Relaxed structures from a DFT study of the reaction Se (adatom) + Ge (top layer) → Se (top layer) + Ge (adatom) (incorporation of an adatom) on clean Ge(001)-2×1

They can include metastable forms and reference structures, such as a clean host or a free molecule. Learned potentials proposed many of the starting structures, and made any amorphous part.

A slab (Ge112H32Se), relaxed in r2SCAN+rVV10 with the first 64 atoms held:
145
Lattice="16.001 0 0 0 16.001 0 0 0 25" pbc="T T F"
H 2 0.829 6
H 6 0.829 6
H 10.001 0.829 6
H 14.001 0.829 6
H 2 3.171 6
H 6 3.171 6
H 10.001 3.171 6
H 14.001 3.171 6
H 2 4.829 6
H 6 4.829 6
H 10.001 4.829 6
H 14.001 4.829 6
H 2 7.171 6
H 6 7.171 6
H 10.001 7.171 6
H 14.001 7.171 6
H 2 8.83 6
H 6 8.83 6
H 10.001 8.83 6
H 14.001 8.83 6
H 2 11.172 6
H 6 11.172 6
H 10.001 11.172 6
H 14.001 11.172 6
H 2 12.83 6
H 6 12.83 6
H 10.001 12.83 6
H 14.001 12.83 6
H 2 15.172 6
H 6 15.172 6
H 10.001 15.172 6
H 14.001 15.172 6
Ge 2 2 7
Ge 6 2 7
Ge 10.001 2 7
Ge 14.001 2 7
Ge 2 6 7
Ge 6 6 7
Ge 10.001 6 7
Ge 14.001 6 7
Ge 2 10.001 7
Ge 6 10.001 7
Ge 10.001 10.001 7
Ge 14.001 10.001 7
Ge 2 14.001 7
Ge 6 14.001 7
Ge 10.001 14.001 7
Ge 14.001 14.001 7
Ge 0 2 8.414
Ge 4 2 8.414
Ge 8.001 2 8.414
Ge 12.001 2 8.414
Ge 0 6 8.414
Ge 4 6 8.414
Ge 8.001 6 8.414
Ge 12.001 6 8.414
Ge 0 10.001 8.414
Ge 4 10.001 8.414
Ge 8.001 10.001 8.414
Ge 12.001 10.001 8.414
Ge 0 14.001 8.414
Ge 4 14.001 8.414
Ge 8.001 14.001 8.414
Ge 12.001 14.001 8.414
Ge 4.014 0 9.826
Ge 7.941 0 9.826
Ge 12.012 0 9.826
Ge 15.938 0 9.823
Ge 4.056 3.998 9.819
Ge 7.984 3.995 9.815
Ge 12.061 3.996 9.819
Ge 15.987 3.999 9.822
Ge 4.015 8 9.828
Ge 7.969 8.001 9.836
Ge 12.007 8 9.835
Ge 15.933 8.001 9.829
Ge 4.056 12.003 9.819
Ge 7.985 12.006 9.815
Ge 12.061 12.004 9.82
Ge 15.987 12.003 9.822
Ge 1.968 0 11.145
Ge 2.03 4.001 11.145
Ge 10.024 3.995 11.129
Ge 1.968 8 11.146
Ge 2.029 12.002 11.145
Ge 10.024 12.009 11.131
Ge 9.969 0.001 11.156
Ge 9.984 8.001 11.2
Ge 5.974 -0.001 11.332
Ge 13.972 0 11.329
Ge 6.027 3.987 11.314
Ge 14.032 3.998 11.322
Ge 5.988 7.999 11.32
Ge 13.966 8 11.343
Ge 6.026 12.012 11.313
Ge 14.031 12.002 11.323
Ge 1.999 2.001 12.533
Ge 10.01 2.009 12.53
Ge 1.997 6 12.535
Ge 10.039 5.96 12.545
Ge 1.998 10.002 12.533
Ge 10.038 10.042 12.545
Ge 2 14.002 12.535
Ge 10.01 13.996 12.533
Ge 5.999 2 12.794
Ge 14.004 2 12.787
Ge 5.975 5.988 12.765
Ge 13.995 5.983 12.795
Ge 5.973 10.011 12.765
Ge 13.996 10.017 12.796
Ge 6 13.999 12.792
Ge 14.004 14 12.786
Ge 8.093 1.848 14.125
Ge 0.088 1.87 14.129
Ge 3.911 2.129 14.128
Ge 11.92 2.131 14.129
Ge 11.916 5.825 14.137
Ge 3.908 5.867 14.131
Ge 8.068 5.947 14.09
Ge 0.083 6.126 14.127
Ge 0.085 9.871 14.126
Ge 3.906 10.133 14.13
Ge 8.068 10.05 14.089
Ge 11.915 10.177 14.137
Ge 3.913 13.871 14.13
Ge 11.923 13.87 14.132
Ge 0.087 14.126 14.13
Ge 8.093 14.149 14.126
Ge 3.013 -0.001 14.916
Ge 11.012 0 14.898
Ge 0.991 3.999 14.914
Ge 3.012 7.999 14.914
Ge 0.988 11.997 14.916
Ge 9.055 3.911 14.977
Ge 9.056 12.085 14.977
Ge 8.918 7.999 15.104
Ge 11.357 8.001 15.13
Ge 3.38 3.996 15.747
Ge 0.621 7.998 15.74
Ge 3.379 12.003 15.747
Ge 0.623 15.999 15.741
Ge 8.629 15.999 15.743
Ge 11.442 3.98 15.791
Ge 11.442 12.021 15.791
Se 10.061 8.002 17.19

A slab (Ge112H32Se), relaxed in r2SCAN+rVV10 with the first 64 atoms held:
145
Lattice="16.001 0 0 0 16.001 0 0 0 25" pbc="T T F"
H 2 0.829 6
H 6 0.829 6
H 10.001 0.829 6
H 14.001 0.829 6
H 2 3.171 6
H 6 3.171 6
H 10.001 3.171 6
H 14.001 3.171 6
H 2 4.829 6
H 6 4.829 6
H 10.001 4.829 6
H 14.001 4.829 6
H 2 7.171 6
H 6 7.171 6
H 10.001 7.171 6
H 14.001 7.171 6
H 2 8.83 6
H 6 8.83 6
H 10.001 8.83 6
H 14.001 8.83 6
H 2 11.172 6
H 6 11.172 6
H 10.001 11.172 6
H 14.001 11.172 6
H 2 12.83 6
H 6 12.83 6
H 10.001 12.83 6
H 14.001 12.83 6
H 2 15.172 6
H 6 15.172 6
H 10.001 15.172 6
H 14.001 15.172 6
Ge 2 2 7
Ge 6 2 7
Ge 10.001 2 7
Ge 14.001 2 7
Ge 2 6 7
Ge 6 6 7
Ge 10.001 6 7
Ge 14.001 6 7
Ge 2 10.001 7
Ge 6 10.001 7
Ge 10.001 10.001 7
Ge 14.001 10.001 7
Ge 2 14.001 7
Ge 6 14.001 7
Ge 10.001 14.001 7
Ge 14.001 14.001 7
Ge 0 2 8.414
Ge 4 2 8.414
Ge 8.001 2 8.414
Ge 12.001 2 8.414
Ge 0 6 8.414
Ge 4 6 8.414
Ge 8.001 6 8.414
Ge 12.001 6 8.414
Ge 0 10.001 8.414
Ge 4 10.001 8.414
Ge 8.001 10.001 8.414
Ge 12.001 10.001 8.414
Ge 0 14.001 8.414
Ge 4 14.001 8.414
Ge 8.001 14.001 8.414
Ge 12.001 14.001 8.414
Ge 4.021 3.998 9.823
Ge 7.963 4.012 9.846
Ge 12.017 4.009 9.839
Ge 15.941 4.001 9.827
Ge 4.052 7.997 9.821
Ge 7.949 7.979 9.799
Ge 12.054 7.997 9.815
Ge 15.993 7.993 9.814
Ge 4.005 12.003 9.821
Ge 7.913 12.018 9.803
Ge 12.01 12.007 9.82
Ge 15.949 12.013 9.807
Ge 4.074 15.999 9.826
Ge 12.062 15.997 9.84
Ge 15.983 15.996 9.838
Ge 8.019 15.993 9.85
Ge 2.04 -0.002 11.144
Ge 1.976 3.996 11.143
Ge 2.026 8.003 11.148
Ge 9.991 7.966 11.085
Ge 1.964 12.001 11.144
Ge 9.94 12.075 11.099
Ge 9.994 4.029 11.208
Ge 10.061 15.96 11.217
Ge 5.98 3.987 11.332
Ge 13.974 3.993 11.344
Ge 6.014 7.991 11.326
Ge 14.034 7.984 11.301
Ge 5.957 12.01 11.319
Ge 13.993 12.044 11.295
Ge 6.045 15.989 11.334
Ge 14.022 15.978 11.359
Ge 9.872 10.009 12.321
Ge 2.01 1.999 12.535
Ge 2.013 5.997 12.527
Ge 1.977 10.002 12.539
Ge 2.013 13.999 12.536
Ge 10.017 2.003 12.563
Ge 10.056 6.079 12.631
Ge 14.059 10.02 12.676
Ge 10.076 13.954 12.655
Ge 6.015 1.987 12.797
Ge 14.012 1.989 12.804
Ge 5.99 5.986 12.789
Ge 14.033 6.005 12.803
Ge 5.972 10.003 12.76
Ge 6.031 13.993 12.804
Ge 13.97 13.981 12.857
Ge 11.846 10.054 13.663
Ge 8.074 10.158 14.047
Ge 3.925 1.867 14.131
Ge 0.102 2.12 14.133
Ge 8.104 2.074 14.145
Ge 0.116 5.868 14.128
Ge 3.912 6.13 14.133
Ge 3.901 9.882 14.115
Ge 0.061 10.136 14.143
Ge 0.097 13.863 14.125
Ge 3.931 14.128 14.126
Ge 11.934 1.818 14.157
Ge 8.068 5.82 14.159
Ge 8.1 13.802 14.174
Ge 12.006 6.081 14.256
Ge 11.931 13.939 14.326
Ge 3.022 3.994 14.919
Ge 0.985 8.01 14.91
Ge 8.82 8.008 14.882
Ge 3.013 12.009 14.919
Ge 9.008 15.932 14.923
Ge 1.001 15.987 14.918
Ge 11.013 3.935 14.974
Ge 11.285 8.313 15.239
Ge 11.101 11.686 15.306
Ge 0.632 3.995 15.745
Ge 3.377 8.014 15.735
Ge 3.39 15.996 15.741
Ge 8.62 3.95 15.758
Ge 8.586 11.902 15.793
Ge 0.619 12.006 15.754
Ge 11.37 15.952 15.774
Se 11.677 9.905 17.035

A slab (Ge112H32Se), relaxed in r2SCAN+rVV10 with the first 64 atoms held:
145
Lattice="16.001 0 0 0 16.001 0 0 0 25" pbc="T T F"
H 2 0.829 6
H 6 0.829 6
H 10.001 0.829 6
H 14.001 0.829 6
H 2 3.171 6
H 6 3.171 6
H 10.001 3.171 6
H 14.001 3.171 6
H 2 4.829 6
H 6 4.829 6
H 10.001 4.829 6
H 14.001 4.829 6
H 2 7.171 6
H 6 7.171 6
H 10.001 7.171 6
H 14.001 7.171 6
H 2 8.83 6
H 6 8.83 6
H 10.001 8.83 6
H 14.001 8.83 6
H 2 11.172 6
H 6 11.172 6
H 10.001 11.172 6
H 14.001 11.172 6
H 2 12.83 6
H 6 12.83 6
H 10.001 12.83 6
H 14.001 12.83 6
H 2 15.172 6
H 6 15.172 6
H 10.001 15.172 6
H 14.001 15.172 6
Ge 2 2 7
Ge 6 2 7
Ge 10.001 2 7
Ge 14.001 2 7
Ge 2 6 7
Ge 6 6 7
Ge 10.001 6 7
Ge 14.001 6 7
Ge 2 10.001 7
Ge 6 10.001 7
Ge 10.001 10.001 7
Ge 14.001 10.001 7
Ge 2 14.001 7
Ge 6 14.001 7
Ge 10.001 14.001 7
Ge 14.001 14.001 7
Ge 0 2 8.414
Ge 4 2 8.414
Ge 8.001 2 8.414
Ge 12.001 2 8.414
Ge 0 6 8.414
Ge 4 6 8.414
Ge 8.001 6 8.414
Ge 12.001 6 8.414
Ge 0 10.001 8.414
Ge 4 10.001 8.414
Ge 8.001 10.001 8.414
Ge 12.001 10.001 8.414
Ge 0 14.001 8.414
Ge 4 14.001 8.414
Ge 8.001 14.001 8.414
Ge 12.001 14.001 8.414
Ge 4.007 0 9.826
Ge 12.006 -0.001 9.821
Ge 4.065 4.001 9.827
Ge 8.012 3.993 9.813
Ge 12.078 4.001 9.824
Ge 4.015 7.998 9.826
Ge 7.937 7.997 9.828
Ge 12.015 7.999 9.826
Ge 15.945 7.992 9.834
Ge 4.055 12.002 9.822
Ge 7.981 11.999 9.824
Ge 12.048 12 9.822
Ge 15.959 12.014 9.806
Ge 7.935 15.997 9.821
Ge 15.928 15.999 9.819
Ge 0.025 4.018 9.851
Ge 1.954 0.037 11.139
Ge 10.048 3.996 11.147
Ge 9.969 7.996 11.147
Ge 1.997 12.072 11.103
Ge 9.963 15.995 11.144
Ge 2.075 4.101 11.217
Ge 1.982 8.044 11.163
Ge 10.021 11.992 11.151
Ge 6.054 3.95 11.292
Ge 14.047 4.004 11.331
Ge 5.965 7.977 11.336
Ge 13.973 7.998 11.333
Ge 6.023 11.974 11.327
Ge 14.013 12.004 11.32
Ge 5.968 15.973 11.325
Ge 13.96 15.999 11.322
Ge 1.987 2.045 12.519
Ge 9.998 1.994 12.534
Ge 10.017 5.996 12.537
Ge 9.981 9.991 12.547
Ge 1.955 10.091 12.459
Ge 1.986 14.042 12.541
Ge 9.991 13.996 12.534
Ge 6.053 5.928 12.743
Ge 2.065 6.123 12.684
Ge 6.001 1.965 12.78
Ge 13.988 1.996 12.779
Ge 14.015 5.998 12.8
Ge 5.988 9.977 12.797
Ge 13.986 10.008 12.776
Ge 5.995 13.97 12.788
Ge 13.984 14 12.781
Ge 3.833 10.175 13.995
Ge 8.083 1.844 14.129
Ge 0.066 1.854 14.113
Ge 3.892 2.003 14.082
Ge 11.909 2.12 14.128
Ge 11.927 5.871 14.137
Ge 8.099 6.098 14.121
Ge 0.075 9.88 14.089
Ge 11.907 10.121 14.127
Ge 3.914 13.798 14.135
Ge 11.903 13.864 14.126
Ge 0.064 14.126 14.126
Ge 8.081 14.102 14.128
Ge 4.081 5.621 14.224
Ge 0.09 6.124 14.177
Ge 8.065 9.84 14.15
Ge 0.97 3.955 14.921
Ge 8.993 3.97 14.911
Ge 11.012 7.995 14.924
Ge 0.97 12.003 14.905
Ge 8.978 11.971 14.917
Ge 2.99 15.903 14.885
Ge 11.007 15.992 14.914
Ge 2.978 8.189 15.105
Ge 11.381 3.991 15.741
Ge 3.361 11.944 15.74
Ge 11.37 11.991 15.739
Ge 0.607 15.991 15.732
Ge 8.617 15.976 15.742
Ge 3.357 3.787 15.773
Ge 0.542 8.034 15.772
Ge 8.6 7.962 15.752
Se 4.764 7.083 16.102

A slab (Ge112H32Se), relaxed in r2SCAN+rVV10 with the first 64 atoms held:
145
Lattice="16.001 0 0 0 16.001 0 0 0 25" pbc="T T F"
H 2 0.829 6
H 6 0.829 6
H 10.001 0.829 6
H 14.001 0.829 6
H 2 3.171 6
H 6 3.171 6
H 10.001 3.171 6
H 14.001 3.171 6
H 2 4.829 6
H 6 4.829 6
H 10.001 4.829 6
H 14.001 4.829 6
H 2 7.171 6
H 6 7.171 6
H 10.001 7.171 6
H 14.001 7.171 6
H 2 8.83 6
H 6 8.83 6
H 10.001 8.83 6
H 14.001 8.83 6
H 2 11.172 6
H 6 11.172 6
H 10.001 11.172 6
H 14.001 11.172 6
H 2 12.83 6
H 6 12.83 6
H 10.001 12.83 6
H 14.001 12.83 6
H 2 15.172 6
H 6 15.172 6
H 10.001 15.172 6
H 14.001 15.172 6
Ge 2 2 7
Ge 6 2 7
Ge 10.001 2 7
Ge 14.001 2 7
Ge 2 6 7
Ge 6 6 7
Ge 10.001 6 7
Ge 14.001 6 7
Ge 2 10.001 7
Ge 6 10.001 7
Ge 10.001 10.001 7
Ge 14.001 10.001 7
Ge 2 14.001 7
Ge 6 14.001 7
Ge 10.001 14.001 7
Ge 14.001 14.001 7
Ge 0 2 8.414
Ge 4 2 8.414
Ge 8.001 2 8.414
Ge 12.001 2 8.414
Ge 0 6 8.414
Ge 4 6 8.414
Ge 8.001 6 8.414
Ge 12.001 6 8.414
Ge 0 10.001 8.414
Ge 4 10.001 8.414
Ge 8.001 10.001 8.414
Ge 12.001 10.001 8.414
Ge 0 14.001 8.414
Ge 4 14.001 8.414
Ge 8.001 14.001 8.414
Ge 12.001 14.001 8.414
Ge 4.005 0.001 9.821
Ge 7.927 0.002 9.819
Ge 12.007 -0.001 9.826
Ge 15.935 0.005 9.821
Ge 4.047 4 9.822
Ge 7.957 3.988 9.806
Ge 12.055 3.998 9.822
Ge 15.981 4.003 9.824
Ge 4.014 8.001 9.826
Ge 7.944 8.01 9.835
Ge 12.015 8.002 9.826
Ge 15.937 8.005 9.828
Ge 0.012 12.009 9.813
Ge 4.078 12 9.823
Ge 12.065 11.999 9.827
Ge 8.025 11.983 9.851
Ge 1.963 0.006 11.144
Ge 9.997 3.93 11.102
Ge 1.969 8.005 11.147
Ge 2.048 12.007 11.147
Ge 9.954 15.963 11.139
Ge 2.02 4.012 11.151
Ge 9.981 7.956 11.163
Ge 10.075 11.902 11.217
Ge 5.959 0.003 11.322
Ge 13.968 0.028 11.324
Ge 6.012 3.997 11.32
Ge 14.024 4.027 11.327
Ge 5.971 8.004 11.333
Ge 13.966 8.024 11.337
Ge 6.047 11.997 11.331
Ge 14.054 12.049 11.293
Ge 1.99 2.007 12.531
Ge 9.988 1.959 12.538
Ge 9.956 5.909 12.461
Ge 1.98 6.011 12.549
Ge 2.017 10.006 12.534
Ge 1.997 14.009 12.537
Ge 9.988 13.957 12.521
Ge 10.066 9.879 12.682
Ge 14.054 10.072 12.746
Ge 5.984 2.001 12.783
Ge 13.995 2.03 12.789
Ge 5.984 5.994 12.775
Ge 13.989 6.024 12.795
Ge 6.014 10.004 12.801
Ge 5.987 14.006 12.777
Ge 14.002 14.036 12.778
Ge 11.835 5.83 13.994
Ge 0.081 1.895 14.127
Ge 8.066 1.872 14.124
Ge 3.901 2.137 14.124
Ge 11.913 2.205 14.135
Ge 3.908 5.88 14.128
Ge 8.074 6.119 14.09
Ge 0.101 9.9 14.121
Ge 3.924 10.131 14.135
Ge 3.91 13.881 14.13
Ge 11.894 14.001 14.082
Ge 8.065 14.144 14.113
Ge 0.081 14.154 14.131
Ge 0.064 6.158 14.152
Ge 8.091 9.874 14.176
Ge 12.08 10.381 14.225
Ge 3.007 0.008 14.914
Ge 10.99 0.1 14.885
Ge 0.978 4.026 14.917
Ge 8.97 3.997 14.905
Ge 3.012 8.006 14.923
Ge 0.992 12.029 14.913
Ge 8.971 12.043 14.919
Ge 10.975 7.813 15.106
Ge 0.616 0.022 15.742
Ge 8.607 0.008 15.733
Ge 3.37 4.009 15.739
Ge 11.36 4.061 15.738
Ge 3.381 12.01 15.743
Ge 0.602 8.037 15.753
Ge 8.54 7.965 15.773
Ge 11.356 12.218 15.772
Se 12.752 8.924 16.112

A slab (Ge112H32Se), relaxed in r2SCAN+rVV10 with the first 64 atoms held:
145
Lattice="16.001 0 0 0 16.001 0 0 0 25" pbc="T T F"
H 2 0.829 6
H 6 0.829 6
H 10.001 0.829 6
H 14.001 0.829 6
H 2 3.171 6
H 6 3.171 6
H 10.001 3.171 6
H 14.001 3.171 6
H 2 4.829 6
H 6 4.829 6
H 10.001 4.829 6
H 14.001 4.829 6
H 2 7.171 6
H 6 7.171 6
H 10.001 7.171 6
H 14.001 7.171 6
H 2 8.83 6
H 6 8.83 6
H 10.001 8.83 6
H 14.001 8.83 6
H 2 11.172 6
H 6 11.172 6
H 10.001 11.172 6
H 14.001 11.172 6
H 2 12.83 6
H 6 12.83 6
H 10.001 12.83 6
H 14.001 12.83 6
H 2 15.172 6
H 6 15.172 6
H 10.001 15.172 6
H 14.001 15.172 6
Ge 2 2 7
Ge 6 2 7
Ge 10.001 2 7
Ge 14.001 2 7
Ge 2 6 7
Ge 6 6 7
Ge 10.001 6 7
Ge 14.001 6 7
Ge 2 10.001 7
Ge 6 10.001 7
Ge 10.001 10.001 7
Ge 14.001 10.001 7
Ge 2 14.001 7
Ge 6 14.001 7
Ge 10.001 14.001 7
Ge 14.001 14.001 7
Ge 0 2 8.414
Ge 4 2 8.414
Ge 8.001 2 8.414
Ge 12.001 2 8.414
Ge 0 6 8.414
Ge 4 6 8.414
Ge 8.001 6 8.414
Ge 12.001 6 8.414
Ge 0 10.001 8.414
Ge 4 10.001 8.414
Ge 8.001 10.001 8.414
Ge 12.001 10.001 8.414
Ge 0 14.001 8.414
Ge 4 14.001 8.414
Ge 8.001 14.001 8.414
Ge 12.001 14.001 8.414
Ge 4.069 0.004 9.824
Ge 7.999 -0.001 9.823
Ge 12.072 -0.001 9.821
Ge 15.993 -0.001 9.821
Ge 4.005 3.998 9.819
Ge 7.961 4.002 9.82
Ge 12.035 3.996 9.82
Ge 15.938 4.002 9.823
Ge 4.032 8.012 9.808
Ge 7.989 8.002 9.826
Ge 12.03 7.994 9.845
Ge 15.965 7.999 9.827
Ge 4.012 12.004 9.826
Ge 7.938 11.999 9.827
Ge 12.008 11.994 9.832
Ge 15.936 12.001 9.821
Ge 2.039 -0.001 11.142
Ge 9.995 3.926 11.139
Ge 1.967 3.999 11.149
Ge 2.012 8.002 11.143
Ge 1.965 12.002 11.144
Ge 10.042 15.965 11.142
Ge 9.997 7.922 11.207
Ge 9.961 11.954 11.164
Ge 6.045 0.019 11.326
Ge 14.042 0.003 11.325
Ge 5.979 4.013 11.295
Ge 13.985 4 11.34
Ge 14.009 7.989 11.344
Ge 6.003 8.057 11.281
Ge 5.971 12.032 11.33
Ge 13.973 12 11.329
Ge 10.098 1.943 12.536
Ge 2.017 1.996 12.535
Ge 1.997 6.004 12.534
Ge 1.994 10 12.532
Ge 2.007 14.002 12.534
Ge 10.017 13.966 12.529
Ge 10.124 5.864 12.572
Ge 9.998 9.953 12.584
Ge 5.903 6.046 12.688
Ge 5.997 2.039 12.779
Ge 14.006 1.991 12.788
Ge 13.98 5.997 12.819
Ge 5.99 10.037 12.79
Ge 14.001 10.003 12.789
Ge 6.013 14.035 12.799
Ge 14.011 14.002 12.781
Ge 8.034 6.299 13.883
Ge 3.924 1.894 14.136
Ge 11.948 1.993 14.146
Ge 0.095 2.138 14.117
Ge 8.122 2.094 14.09
Ge 0.085 5.879 14.126
Ge 3.905 6.163 14.142
Ge 3.904 9.899 14.122
Ge 0.084 10.139 14.13
Ge 0.094 13.884 14.126
Ge 8.117 13.955 14.117
Ge 11.932 14.13 14.122
Ge 3.922 14.157 14.133
Ge 11.921 5.997 14.216
Ge 11.934 9.869 14.16
Ge 8.046 10.309 14.173
Ge 0.994 0.015 14.913
Ge 9.124 0.037 14.905
Ge 3.021 4.024 14.916
Ge 0.985 8.01 14.918
Ge 9.08 8.25 14.904
Ge 3.012 12.031 14.913
Ge 11.028 12.01 14.918
Ge 9.292 3.958 15.237
Ge 3.387 0.02 15.75
Ge 11.486 0.042 15.703
Ge 0.63 4.008 15.737
Ge 11.703 3.95 15.691
Ge 0.624 12.014 15.741
Ge 3.382 8.036 15.752
Ge 11.441 7.966 15.759
Ge 8.642 12.134 15.769
Se 7.845 5.542 16.201

A slab (Ge112H32Se), relaxed in r2SCAN+rVV10 with the first 64 atoms held:
145
Lattice="16.001 0 0 0 16.001 0 0 0 25" pbc="T T F"
H 2 0.829 6
H 6 0.829 6
H 10.001 0.829 6
H 14.001 0.829 6
H 2 3.171 6
H 6 3.171 6
H 10.001 3.171 6
H 14.001 3.171 6
H 2 4.829 6
H 6 4.829 6
H 10.001 4.829 6
H 14.001 4.829 6
H 2 7.171 6
H 6 7.171 6
H 10.001 7.171 6
H 14.001 7.171 6
H 2 8.83 6
H 6 8.83 6
H 10.001 8.83 6
H 14.001 8.83 6
H 2 11.172 6
H 6 11.172 6
H 10.001 11.172 6
H 14.001 11.172 6
H 2 12.83 6
H 6 12.83 6
H 10.001 12.83 6
H 14.001 12.83 6
H 2 15.172 6
H 6 15.172 6
H 10.001 15.172 6
H 14.001 15.172 6
Ge 2 2 7
Ge 6 2 7
Ge 10.001 2 7
Ge 14.001 2 7
Ge 2 6 7
Ge 6 6 7
Ge 10.001 6 7
Ge 14.001 6 7
Ge 2 10.001 7
Ge 6 10.001 7
Ge 10.001 10.001 7
Ge 14.001 10.001 7
Ge 2 14.001 7
Ge 6 14.001 7
Ge 10.001 14.001 7
Ge 14.001 14.001 7
Ge 0 2 8.414
Ge 4 2 8.414
Ge 8.001 2 8.414
Ge 12.001 2 8.414
Ge 0 6 8.414
Ge 4 6 8.414
Ge 8.001 6 8.414
Ge 12.001 6 8.414
Ge 0 10.001 8.414
Ge 4 10.001 8.414
Ge 8.001 10.001 8.414
Ge 12.001 10.001 8.414
Ge 0 14.001 8.414
Ge 4 14.001 8.414
Ge 8.001 14.001 8.414
Ge 12.001 14.001 8.414
Ge 4.065 0 9.821
Ge 15.989 0.004 9.827
Ge 4.008 3.999 9.822
Ge 7.929 4 9.821
Ge 12.002 3.999 9.824
Ge 15.932 4.005 9.824
Ge 4.063 8.002 9.822
Ge 7.966 7.996 9.819
Ge 12.04 8.002 9.82
Ge 15.996 7.999 9.819
Ge 4.037 11.999 9.827
Ge 7.971 11.995 9.845
Ge 12.012 12.002 9.825
Ge 15.969 12.013 9.808
Ge 7.993 15.995 9.831
Ge 12.062 15.999 9.827
Ge 2.035 0.002 11.144
Ge 1.961 3.999 11.142
Ge 9.959 3.965 11.144
Ge 10.006 7.927 11.139
Ge 2.033 8.001 11.148
Ge 1.988 12.003 11.142
Ge 10.004 11.922 11.206
Ge 10.04 15.956 11.165
Ge 6.028 -0.001 11.327
Ge 14.029 0.031 11.331
Ge 5.959 4.004 11.325
Ge 13.957 4.02 11.326
Ge 6.015 8 11.339
Ge 14.021 8.014 11.295
Ge 5.992 11.99 11.343
Ge 13.998 12.059 11.282
Ge 1.993 2.001 12.537
Ge 9.983 1.966 12.532
Ge 9.905 5.945 12.537
Ge 1.984 5.997 12.533
Ge 2.003 10.005 12.536
Ge 2.007 14.001 12.529
Ge 9.875 9.866 12.572
Ge 10.004 13.952 12.581
Ge 14.097 10.048 12.688
Ge 5.99 2.001 12.779
Ge 13.988 2.035 12.798
Ge 5.997 5.992 12.789
Ge 14.005 6.04 12.78
Ge 6.022 9.997 12.816
Ge 6.001 14.004 12.789
Ge 14.011 14.037 12.793
Ge 11.965 10.304 13.883
Ge 3.909 1.884 14.126
Ge 11.885 1.958 14.119
Ge 8.067 2.128 14.124
Ge 0.077 2.154 14.134
Ge 0.078 5.891 14.135
Ge 8.055 5.993 14.147
Ge 3.906 6.139 14.116
Ge 11.881 6.097 14.093
Ge 3.918 9.88 14.125
Ge 0.095 10.16 14.142
Ge 0.099 13.896 14.122
Ge 3.916 14.14 14.129
Ge 8.078 9.993 14.216
Ge 8.068 13.867 14.158
Ge 11.952 14.309 14.172
Ge 0.99 0.028 14.913
Ge 8.973 0.009 14.916
Ge 3.009 4.016 14.914
Ge 10.878 4.041 14.907
Ge 0.981 8.021 14.916
Ge 3.017 12.01 14.918
Ge 10.917 12.251 14.91
Ge 10.705 7.964 15.235
Ge 3.379 0.014 15.74
Ge 8.513 4.042 15.704
Ge 8.297 7.948 15.696
Ge 3.372 8.01 15.736
Ge 11.357 0.135 15.768
Ge 0.615 4.018 15.75
Ge 0.62 12.034 15.752
Ge 8.554 11.964 15.761
Se 12.15 9.547 16.204
